Relaxed structures from a DFT study of these cases:
- a Si vacancy with added 2 H near the interface of Si3N4 on Si(001)
- a Si vacancy near the interface of Si3N4 on Si(001)

They can include metastable forms and reference structures, such as a clean host or a free molecule. Learned potentials proposed many of the starting structures, and made any amorphous part.

A periodic cell (H18N72Si162, charge -1, net moment 1 μB), relaxed in r2SCAN:
252
Lattice="11.5491 0 0 0 11.5491 0 0.5542 0.4135 28.1478" pbc="T T T"
N 6.864 3.542 0.024
Si 6.567 8.96 0.041
N 11.406 5.041 0.089
N 6.566 10.647 0.128
H 0.107 6.008 0.264
N 4.037 3.945 0.453
N 4.159 0.231 0.576
Si 9.717 0.467 0.789
Si 9.928 4.572 0.98
Si 9.724 8.474 0.964
Si 2.482 3.471 1.136
Si 5.638 3.807 1.203
Si 2.551 11.527 1.238
Si 2.817 7.737 1.316
Si 5.649 11.422 1.412
Si 5.211 7.846 1.54
Si 9.97 2.379 2.208
Si 2.129 5.674 2.329
Si 9.774 6.403 2.372
Si 5.881 5.817 2.495
Si 9.634 10.212 2.475
Si 5.991 1.928 2.566
Si 2.165 9.644 2.574
Si 2.27 1.818 2.696
Si 5.717 9.685 2.929
Si 8.035 2.174 3.708
Si 0.192 6.065 3.686
Si 0.204 2.16 3.774
Si 7.87 6.057 3.752
Si 0.099 9.889 3.763
Si 3.966 5.779 3.877
Si 7.829 9.853 3.947
Si 4.147 1.94 4.047
Si 3.841 9.739 4.219
Si 0.186 4.121 5.093
Si 7.926 4.09 5.097
Si 0.171 7.924 5.132
Si 0.167 0.239 5.176
Si 7.891 0.285 5.206
Si 7.852 7.882 5.228
Si 4.045 3.937 5.291
Si 3.949 7.701 5.313
Si 4.004 0.133 5.485
Si 6.021 4.039 6.545
Si 9.827 4.074 6.489
Si 9.81 7.84 6.535
Si 9.809 0.205 6.572
Si 2.06 4.04 6.551
Si 2.02 7.845 6.607
Si 5.933 7.837 6.59
Si 2.009 0.215 6.675
Si 6.015 0.198 6.669
Si 9.81 2.182 7.891
Si 9.812 5.934 7.941
Si 5.976 9.762 7.949
Si 9.806 9.775 7.878
Si 2.034 2.165 7.974
Si 5.978 2.159 7.966
Si 2.048 5.931 7.958
Si 5.97 5.93 7.954
Si 2.062 9.775 7.951
Si 4.006 2.162 9.277
Si 7.915 2.177 9.298
Si 11.676 2.18 9.33
Si 7.882 5.931 9.32
Si 4.008 5.951 9.276
Si 7.913 9.747 9.278
Si 4.019 9.784 9.272
Si 11.686 9.753 9.291
Si 11.712 5.918 9.351
Si 7.929 0.188 10.531
Si 4.014 0.189 10.565
Si 11.67 0.181 10.552
Si 3.997 4.066 10.68
Si 7.908 7.843 10.684
Si 11.691 7.847 10.698
Si 4.014 7.856 10.66
Si 7.858 4.056 10.756
Si 11.731 4.052 10.786
Si 6.001 0.22 11.825
Si 2.043 0.209 11.856
Si 9.795 11.684 11.947
Si 2.086 7.873 12.039
Si 5.955 7.863 12.008
Si 2.154 4.054 12.148
Si 5.867 4.051 12.098
Si 9.792 4.062 12.118
Si 9.793 7.786 12.107
Si 5.983 9.888 13.197
Si 5.867 2.022 13.32
Si 9.8 2.046 13.294
Si 9.786 9.774 13.336
Si 2.061 9.889 13.253
Si 2.151 2.008 13.353
Si 2.096 6.014 13.532
Si 5.929 5.994 13.484
Si 9.803 5.915 13.615
Si 4.043 10.451 14.384
Si 7.839 1.997 14.551
Si 11.734 2.013 14.61
Si 4.02 1.339 14.682
Si 7.841 9.771 14.652
Si 11.712 9.798 14.676
Si 4.031 6.528 14.781
Si 7.797 5.842 14.937
Si 11.779 5.914 15.009
Si 4.115 8.68 15.897
Si 7.777 11.71 15.968
Si 11.663 11.709 16.025
Si 7.836 3.722 16.101
Si 11.799 3.768 16.14
Si 7.761 7.895 16.117
Si 11.842 8.003 16.217
Si 3.981 1.692 17.034
H 9.608 9.802 17.134
Si 9.681 0.673 17.286
Si 9.81 3.168 17.271
Si 9.737 8.311 17.288
Si 5.898 8.583 17.434
Si 2.349 8.742 17.386
Si 1.974 0.303 17.5
Si 5.97 11.751 17.532
Si 6.213 2.99 17.728
Si 1.825 3.094 17.85
N 6.031 10.128 18.236
N 2.1 10.264 18.288
N 2.771 7.437 18.482
N 6.657 1.41 18.621
N 1.272 1.521 18.593
H 6.304 6.57 18.556
N 5.623 7.325 18.607
N 9.796 3.971 18.892
H 11.592 7.166 18.864
N 6.673 4.26 18.954
N 1.33 4.431 18.979
H 6.745 10.093 18.974
Si 4.173 6.796 19.337
N 4.024 5.06 19.4
Si 9.861 11.162 19.442
Si 1.366 7.323 19.496
N 11.095 9.909 19.466
Si 9.802 8.713 19.602
Si 8.233 4.046 19.715
Si 11.321 4.205 19.782
Si 1.216 10.148 19.807
Si 5.37 4.24 20.146
N 8.683 10.039 20.094
Si 0.593 1.299 20.177
Si 2.481 4.864 20.23
Si 6.527 1.642 20.317
N 10.501 0.783 20.468
N 1.627 8.713 20.525
H 9.882 1.559 20.685
N 5.13 2.633 20.677
N 7.851 2.647 20.742
N 0.41 2.879 20.721
N 1.773 6.321 20.769
H 4.009 10.246 20.881
N 1.515 11.502 20.885
N 9.305 7.766 20.993
N 8.395 5.08 21.111
N 4.176 7.158 21.135
H 6.089 8.599 21.127
N 10.964 5.086 21.281
H 6.521 5.734 21.548
Si 2.594 7.712 21.494
N 6.031 0.536 21.58
N 5.777 5.05 21.635
Si 8.334 9.203 21.594
Si 9.612 6.165 21.686
N 3.088 4.356 21.795
N 6.609 9.187 21.777
N 3.987 10.398 21.892
Si 11.239 3.53 22.092
Si 8.287 3.656 22.067
Si 4.883 1.771 22.156
Si 4.297 5.683 22.174
Si 2.638 11.463 22.241
Si 5.699 10.551 22.324
N 3.167 1.562 22.372
H 11.6 8.755 22.444
N 9.775 2.868 22.477
Si 2.503 3.099 22.831
H 11.022 11.584 22.804
N 11.315 7.986 23.04
N 2.426 8.076 23.089
N 0.823 3.05 23.244
N 8.969 9.555 23.225
N 9.303 6.431 23.431
N 5.438 2.029 23.82
N 7.954 3.839 23.778
Si 9.827 8.102 23.821
N 2.11 10.834 23.828
N 10.899 11.537 23.817
N 8.223 0.961 23.876
N 4.236 5.943 23.889
Si 1.115 7.43 23.907
Si 9.082 2.445 23.961
N 6.054 10.813 24.031
N 1.368 5.788 24.071
H 4.449 7.919 24.24
Si 9.235 11.095 24.175
Si 2.676 9.238 24.305
Si 6.584 0.879 24.444
N 3.094 3.531 24.366
H 0.608 5.274 24.509
Si 8.402 5.358 24.504
Si 2.838 5.204 24.723
N 4.307 8.815 24.698
Si 0.807 11.54 24.776
Si 11.972 2.741 24.856
N 7.05 6.327 24.9
Si 5.504 5.649 25.005
N 10.265 2.508 25.126
Si 4.473 2.802 25.064
N 1.412 8.422 25.313
Si 5.554 9.765 25.306
N 1.293 1.488 25.542
N 10.105 8.406 25.55
N 5.245 4.149 25.785
N 11.949 4.095 25.903
N 8.817 10.845 25.857
N 9.136 4.923 26.036
N 11.902 10.709 26.147
N 6.576 1.011 26.194
N 3.929 1.74 26.317
Si 10.314 3.746 26.273
N 6.985 8.849 26.297
Si 11.676 9.031 26.253
Si 8.829 9.233 26.352
N 2.817 5.344 26.47
Si 6.763 7.086 26.455
N 4.744 10.578 26.538
N 5.187 6.53 26.563
Si 2.31 1.724 26.939
Si 8.005 0.397 27.029
Si 5.036 0.638 27.001
H 4.021 10.048 27.006
Si 4.442 5.071 27.057
Si 1.423 4.589 27.151
H 10.277 3.292 27.662
Si 8.586 5.104 27.696
N 7.776 6.595 27.71
Si 12.006 11.076 27.821
N 9.035 1.341 27.899
N 2.058 3.193 27.934
H 2.99 8.338 28.034
N 11.615 9.244 28.026
N 2.042 11.891 27.997
H 7.76 2.988 28.115
H 8.375 7.327 28.082
N 8.85 9.007 28.062

A periodic cell (H18N72Si162, charge -1, net moment 1 μB), relaxed in r2SCAN:
252
Lattice="11.5491 0 0 0 11.5491 0 0.5542 0.4135 28.1478" pbc="T T T"
N 6.859 3.54 0.026
Si 6.564 8.955 0.045
N 11.402 5.038 0.089
N 6.562 10.642 0.125
H 0.11 6.001 0.27
N 4.034 3.942 0.461
N 4.157 0.231 0.574
Si 9.714 0.465 0.786
Si 9.924 4.573 0.984
Si 9.719 8.472 0.966
Si 2.478 3.469 1.143
Si 5.637 3.809 1.21
Si 2.549 11.525 1.237
Si 2.815 7.734 1.317
Si 5.647 11.422 1.41
Si 5.208 7.843 1.542
Si 9.967 2.38 2.206
Si 2.124 5.678 2.339
Si 9.77 6.406 2.376
Si 5.882 5.821 2.505
Si 9.629 10.217 2.469
Si 5.99 1.928 2.568
Si 2.164 9.645 2.568
Si 2.268 1.815 2.698
Si 5.71 9.688 2.923
Si 8.034 2.18 3.707
Si 0.185 6.079 3.698
Si 0.1 9.901 3.749
Si 0.202 2.166 3.772
Si 7.871 6.071 3.766
Si 3.964 5.792 3.884
Si 7.82 9.866 3.934
Si 4.145 1.947 4.048
Si 3.837 9.751 4.214
Si 0.183 4.125 5.093
Si 7.929 4.095 5.1
Si 0.167 7.955 5.133
Si 0.168 0.242 5.17
Si 7.887 0.289 5.2
Si 7.851 7.915 5.23
Si 4.046 3.945 5.293
Si 3.948 7.722 5.316
Si 4.003 0.14 5.483
Si 2.059 4.052 6.55
Si 6.023 4.053 6.545
Si 9.829 4.075 6.494
Si 9.807 7.902 6.539
Si 9.807 0.199 6.559
Si 2.018 7.878 6.607
Si 5.932 7.87 6.591
Si 2.008 0.225 6.67
Si 6.014 0.209 6.666
Si 9.811 2.154 7.879
Si 2.05 5.957 7.94
Si 5.975 5.957 7.937
Si 9.812 5.979 7.888
Si 9.805 9.822 7.937
Si 2.035 2.173 7.968
Si 5.979 2.167 7.963
Si 2.063 9.801 7.969
Si 5.974 9.791 7.967
Si 4.007 2.179 9.272
Si 7.921 2.156 9.286
Si 11.673 2.156 9.316
Si 4.012 5.988 9.253
Si 7.906 5.978 9.273
Si 11.692 5.97 9.297
Si 4.018 9.821 9.295
Si 7.889 9.793 9.331
Si 11.709 9.799 9.345
Si 4.016 0.229 10.6
Si 7.87 0.226 10.629
Si 3.999 4.1 10.64
Si 11.738 0.219 10.654
Si 7.911 4.08 10.652
Si 11.671 4.08 10.667
Si 4.02 7.882 10.659
Si 7.904 7.855 10.688
Si 11.711 7.858 10.703
Si 2.136 0.277 12.007
Si 5.918 0.28 11.969
Si 2.054 4.126 11.982
Si 5.958 4.1 11.953
Si 2.103 7.913 12.049
Si 5.956 7.891 12.015
Si 9.8 11.699 11.967
Si 9.794 4.085 12.073
Si 9.802 7.799 12.099
Si 9.8 2.081 13.274
Si 9.817 9.779 13.348
Si 2.155 9.889 13.338
Si 5.944 9.878 13.267
Si 2.173 2.242 13.361
Si 5.829 2.225 13.353
Si 2.093 5.981 13.44
Si 5.927 5.954 13.397
Si 9.803 5.919 13.597
Si 7.831 2.033 14.526
Si 11.742 2.079 14.582
Si 7.86 9.735 14.64
Si 11.758 9.801 14.679
Si 4.088 10.056 14.654
Si 3.992 2.963 14.75
Si 4.024 5.683 14.763
Si 7.773 5.826 14.891
Si 11.798 5.937 14.963
Si 4.102 8.12 15.85
Si 7.877 11.706 15.901
Si 11.735 11.751 15.975
Si 7.787 3.714 16.107
Si 11.746 3.809 16.128
Si 7.773 7.855 16.108
Si 0.318 8.004 16.22
Si 3.885 2.153 16.986
H 9.607 9.781 17.124
Si 9.748 0.681 17.268
Si 9.778 3.166 17.278
Si 9.75 8.29 17.274
Si 5.857 8.457 17.373
Si 2.416 8.684 17.352
Si 6.077 11.687 17.427
Si 2.042 0.336 17.47
Si 6.175 2.946 17.745
Si 1.752 3.129 17.842
N 5.96 10.075 18.083
N 2.171 10.277 18.229
N 2.797 7.42 18.518
N 6.568 1.352 18.606
N 1.322 1.53 18.592
N 5.657 7.348 18.707
H 6.432 6.708 18.841
N 9.782 3.96 18.899
H 11.607 7.173 18.868
N 6.64 4.203 18.956
N 1.32 4.438 18.985
H 6.432 10.01 18.988
N 4.013 5.051 19.426
Si 4.191 6.783 19.372
N 11.139 9.896 19.424
Si 9.902 11.145 19.42
Si 1.381 7.327 19.501
Si 9.832 8.697 19.587
Si 8.213 4.016 19.712
Si 11.306 4.199 19.79
Si 1.265 10.148 19.759
N 8.73 10.032 20.087
Si 0.622 1.294 20.17
Si 5.347 4.213 20.167
Si 6.498 1.609 20.315
Si 2.468 4.868 20.251
N 10.535 0.768 20.447
N 1.663 8.726 20.512
H 9.909 1.535 20.677
N 5.112 2.607 20.684
N 7.836 2.611 20.728
N 0.414 2.874 20.717
N 1.757 6.324 20.788
H 4.001 10.206 20.895
N 1.55 11.496 20.856
N 9.308 7.749 20.977
N 8.377 5.053 21.103
H 6.094 8.572 21.131
N 4.175 7.137 21.167
N 10.949 5.069 21.285
Si 2.595 7.709 21.504
N 6.02 0.515 21.586
H 6.52 5.693 21.575
Si 8.35 9.196 21.575
N 5.766 5.021 21.651
Si 9.595 6.148 21.68
N 3.076 4.343 21.807
N 6.621 9.187 21.75
N 3.987 10.373 21.903
Si 11.232 3.51 22.093
Si 8.277 3.623 22.058
Si 4.874 1.751 22.169
Si 4.288 5.666 22.192
Si 2.639 11.445 22.241
Si 5.699 10.529 22.329
N 3.16 1.545 22.385
N 9.768 2.836 22.464
H 11.595 8.75 22.458
Si 2.495 3.084 22.842
H 11.018 11.567 22.8
N 11.309 7.971 23.04
N 2.415 8.069 23.095
N 0.814 3.036 23.246
N 8.969 9.543 23.215
N 9.287 6.42 23.421
N 5.434 2.017 23.824
N 7.954 3.822 23.769
Si 9.818 8.089 23.819
N 2.101 10.821 23.825
N 10.893 11.528 23.814
N 8.217 0.946 23.872
N 4.227 5.932 23.902
Si 1.107 7.418 23.912
Si 9.079 2.427 23.957
N 6.052 10.796 24.033
N 1.361 5.776 24.077
Si 9.229 11.081 24.172
H 4.438 7.905 24.251
Si 2.668 9.228 24.313
Si 6.58 0.864 24.447
N 3.087 3.519 24.373
H 0.6 5.264 24.516
Si 8.393 5.344 24.5
Si 2.829 5.193 24.733
N 4.298 8.805 24.704
Si 0.801 11.531 24.775
Si 11.966 2.731 24.861
N 7.042 6.314 24.899
Si 5.497 5.636 25.014
N 10.26 2.5 25.122
Si 4.468 2.791 25.07
N 1.403 8.412 25.317
Si 5.549 9.752 25.312
N 1.289 1.478 25.542
N 10.096 8.395 25.548
N 5.24 4.137 25.792
N 11.942 4.084 25.908
N 8.811 10.833 25.853
N 9.127 4.912 26.031
N 11.896 10.7 26.145
N 6.572 1.001 26.192
N 3.924 1.728 26.317
Si 10.305 3.736 26.273
N 6.978 8.839 26.294
Si 11.667 9.023 26.256
Si 8.821 9.223 26.351
N 2.811 5.336 26.476
Si 6.759 7.077 26.455
N 4.739 10.57 26.539
N 5.184 6.519 26.567
Si 2.306 1.716 26.942
Si 5.033 0.629 27.002
H 4.017 10.041 27.01
Si 8.003 11.938 27.027
Si 4.437 5.062 27.065
Si 1.416 4.58 27.157
H 10.264 3.284 27.662
Si 8.584 5.098 27.695
N 7.776 6.589 27.706
Si 12.001 11.071 27.82
N 9.035 1.336 27.89
N 2.056 3.185 27.936
H 2.987 8.332 28.034
N 11.608 9.239 28.026
N 2.039 11.883 27.996
H 7.751 2.986 28.116
H 8.371 7.323 28.083
N 8.845 9.001 28.061

A periodic cell (H18N72Si162, charge +2), relaxed in HSE06:
252
Lattice="11.5491 0 0 0 11.5491 0 0.5542 0.4135 28.1478" pbc="T T T"
N 6.872 3.521 0.037
Si 6.563 8.936 0.038
N 11.418 5.002 0.111
N 6.546 10.623 0.118
H 0.09 5.979 0.256
N 4.052 3.938 0.462
N 4.158 0.213 0.571
Si 9.711 0.44 0.809
Si 9.932 4.536 0.983
Si 9.725 8.462 0.964
Si 2.498 3.456 1.145
Si 5.651 3.791 1.217
Si 2.552 11.512 1.238
Si 2.831 7.709 1.36
Si 5.644 11.398 1.413
Si 5.226 7.818 1.567
Si 9.97 2.348 2.227
Si 2.139 5.644 2.358
Si 9.782 6.372 2.378
Si 5.9 5.79 2.525
Si 9.642 10.184 2.498
Si 5.997 1.9 2.581
Si 2.177 9.627 2.594
Si 2.278 1.796 2.708
Si 5.731 9.664 2.945
Si 8.043 2.133 3.737
Si 0.193 6.027 3.709
Si 0.208 2.123 3.796
Si 7.892 6.025 3.787
Si 0.107 9.854 3.787
Si 3.978 5.747 3.899
Si 7.842 9.816 3.979
Si 4.155 1.906 4.064
Si 3.853 9.712 4.238
Si 7.943 4.05 5.132
Si 0.191 4.082 5.122
Si 0.175 0.199 5.209
Si 7.91 0.242 5.247
Si 0.177 7.888 5.161
Si 4.056 3.901 5.312
Si 3.961 7.669 5.332
Si 7.873 7.847 5.276
Si 4.015 0.1 5.509
Si 9.841 4.026 6.537
Si 9.826 0.148 6.629
Si 2.071 4.001 6.573
Si 6.029 4 6.57
Si 2.029 7.809 6.629
Si 5.94 7.796 6.622
Si 9.834 7.804 6.599
Si 2.021 0.174 6.706
Si 6.024 0.153 6.7
Si 9.837 2.126 7.946
Si 2.047 2.128 8.001
Si 5.985 2.118 7.991
Si 2.062 5.892 7.978
Si 5.969 5.883 7.987
Si 9.845 5.879 8.002
Si 2.073 9.731 7.983
Si 5.98 9.717 7.987
Si 9.836 9.73 7.98
Si 4.017 2.121 9.307
Si 7.917 2.126 9.325
Si 4.004 5.909 9.315
Si 7.885 5.909 9.345
Si 4.02 9.721 9.31
Si 7.897 9.676 9.344
Si 11.712 2.123 9.391
Si 0.213 5.847 9.413
Si 0.196 9.701 9.392
Si 4 11.69 10.578
Si 7.952 11.692 10.57
Si 3.985 4.019 10.719
Si 4.006 7.799 10.718
Si 11.75 11.699 10.656
Si 7.911 4.013 10.76
Si 7.866 7.776 10.775
Si 11.739 7.759 10.776
Si 0.265 3.97 10.868
Si 5.963 11.663 11.839
Si 9.818 11.646 11.976
Si 2.135 11.692 12.007
Si 5.879 4.125 12.081
Si 9.83 4.061 12.131
Si 5.895 7.792 12.129
Si 9.8 7.754 12.123
Si 2.126 7.732 12.153
Si 2.238 3.907 12.315
Si 6.181 2.062 13.049
Si 9.894 2.039 13.257
Si 2.046 9.771 13.313
Si 5.956 9.843 13.287
Si 9.79 9.737 13.352
Si 2.378 1.849 13.633
Si 9.802 5.913 13.626
Si 2.156 5.861 13.69
Si 5.856 5.917 13.655
Si 7.919 2.03 14.541
Si 3.996 10.144 14.52
Si 11.794 1.975 14.625
Si 7.853 9.739 14.663
Si 11.688 9.768 14.714
Si 7.81 5.882 14.955
Si 11.751 5.917 15.024
Si 4 6.019 15.246
Si 3.785 0.644 15.759
Si 4.064 8.337 15.93
Si 7.834 11.723 15.894
Si 11.547 11.706 16.038
Si 7.832 3.77 16.072
Si 11.706 3.771 16.092
Si 7.747 7.918 16.173
Si 11.801 7.991 16.257
H 9.601 9.841 17.127
Si 5.932 0.328 17.227
Si 1.922 0.301 17.343
Si 9.618 0.685 17.313
Si 9.768 3.147 17.29
Si 9.718 8.354 17.328
Si 3.957 4.345 17.424
Si 5.828 8.648 17.392
Si 2.317 8.746 17.362
Si 6.158 3.271 17.671
Si 1.746 3.329 17.771
N 5.833 10.305 17.993
N 2.121 10.32 18.208
N 6.232 1.605 18.412
N 1.596 1.669 18.468
N 2.739 7.459 18.487
N 5.587 7.557 18.729
N 9.792 4.01 18.865
N 6.679 4.378 18.946
N 1.269 4.573 18.935
H 11.553 7.229 18.865
H 6.191 10.329 18.946
H 6.428 7.109 19.072
N 4.003 5.099 19.219
Si 4.144 6.925 19.361
N 11.143 9.913 19.406
Si 9.927 11.169 19.416
Si 1.329 7.379 19.495
Si 9.829 8.739 19.635
Si 8.235 4.09 19.682
Si 11.29 4.265 19.771
Si 1.256 10.199 19.753
Si 0.782 1.389 20.049
N 10.678 0.896 20.205
Si 6.412 1.707 20.192
Si 5.398 4.308 20.16
Si 2.391 4.93 20.247
N 8.783 10.096 20.161
H 10.057 1.657 20.454
N 1.656 8.772 20.489
N 7.821 2.636 20.595
N 5.103 2.728 20.673
N 0.515 2.954 20.65
N 1.711 6.377 20.779
N 1.605 11.564 20.788
H 4.014 10.312 20.857
N 9.293 7.769 20.988
H 6.138 8.694 21.033
N 8.393 5.056 21.101
N 4.115 7.146 21.117
N 10.941 5.074 21.278
N 5.988 0.579 21.469
Si 2.554 7.759 21.499
N 5.75 5.161 21.586
H 6.529 5.803 21.552
Si 8.364 9.23 21.619
N 3.106 4.403 21.733
Si 9.595 6.166 21.703
N 6.632 9.249 21.726
N 3.998 10.421 21.87
Si 11.251 3.494 22.048
Si 8.319 3.583 21.993
Si 4.895 1.805 22.144
Si 4.269 5.724 22.192
Si 2.659 11.494 22.221
N 3.181 1.599 22.325
Si 5.708 10.594 22.292
N 9.794 2.755 22.359
H 11.591 8.79 22.526
Si 2.516 3.126 22.797
H 11.026 11.57 22.81
N 11.311 7.962 23.038
N 2.417 8.097 23.086
N 0.841 3.065 23.201
N 8.977 9.539 23.241
N 9.294 6.423 23.427
N 8.015 3.805 23.695
N 5.452 2.029 23.797
Si 9.828 8.085 23.84
N 2.101 10.857 23.785
N 10.897 11.529 23.818
N 8.235 0.943 23.862
Si 9.125 2.407 23.898
N 4.232 5.953 23.889
Si 1.118 7.437 23.923
N 6.066 10.829 23.994
N 1.385 5.796 24.078
H 4.436 7.933 24.234
Si 9.238 11.079 24.193
N 3.109 3.539 24.326
Si 2.674 9.268 24.299
Si 6.601 0.883 24.448
H 0.628 5.284 24.524
Si 8.402 5.321 24.485
Si 2.844 5.203 24.741
N 4.307 8.842 24.665
Si 12.012 2.759 24.832
Si 0.808 11.553 24.773
N 7.05 6.29 24.882
N 10.306 2.532 25.049
Si 5.499 5.643 25.01
Si 4.473 2.789 25.053
N 1.413 8.453 25.3
Si 5.57 9.772 25.282
N 1.313 1.496 25.523
N 10.111 8.406 25.553
N 5.234 4.14 25.77
N 11.967 4.098 25.893
N 8.81 10.833 25.861
N 9.124 4.88 26.012
N 11.906 10.724 26.145
N 6.583 1.005 26.187
Si 10.326 3.728 26.246
N 3.935 1.728 26.302
N 6.989 8.833 26.279
Si 11.673 9.049 26.253
Si 6.776 7.068 26.441
Si 8.827 9.222 26.359
N 2.826 5.327 26.477
N 4.755 10.577 26.512
N 5.196 6.513 26.551
Si 2.32 1.714 26.942
Si 5.044 0.628 26.998
H 4.048 10.032 26.984
Si 8.003 11.929 27.04
Si 4.453 5.053 27.064
Si 1.432 4.567 27.163
H 10.276 3.232 27.622
Si 8.589 5.074 27.682
N 7.792 6.574 27.689
Si 12.003 11.075 27.827
N 9.035 1.311 27.915
N 2.079 3.178 27.937
N 11.605 9.252 28.017
N 2.04 11.885 27.998
H 7.77 2.969 28.135
H 8.385 7.305 28.069
H 3.005 8.303 28.078
N 8.846 8.99 28.064
